Relaxed crystal structures

Na2SiN2 (Pbcn), relaxed in r2SCAN:
{"group": "Pbcn", "cell": {"a": 9.379, "b": 5.478, "c": 4.825}, "sites": [["Na", "8d", 0.3429, 0.1134, 0.0413], ["Si", "4c", 0, 0.0056, 0.25], ["N", "8d", 0.0925, 0.1747, -0.0027]]}

Li2SiN2 (Ibam), relaxed in r2SCAN:
{"group": "Ibam", "cell": {"a": 4.87, "b": 8.277, "c": 4.742}, "sites": [["Li", "8g", 0, 0.3088, 0.25], ["Si", "4a", 0, 0, 0.25], ["N", "8j", 0.1787, 0.1158, 0]]}

Na2SiN2 (Ibam), relaxed in r2SCAN:
{"group": "Ibam", "cell": {"a": 5.542, "b": 9.044, "c": 4.946}, "sites": [["Na", "8g", 0, 0.3217, 0.25], ["Si", "4a", 0, 0, 0.25], ["N", "8j", 0.1597, 0.1017, 0]]}
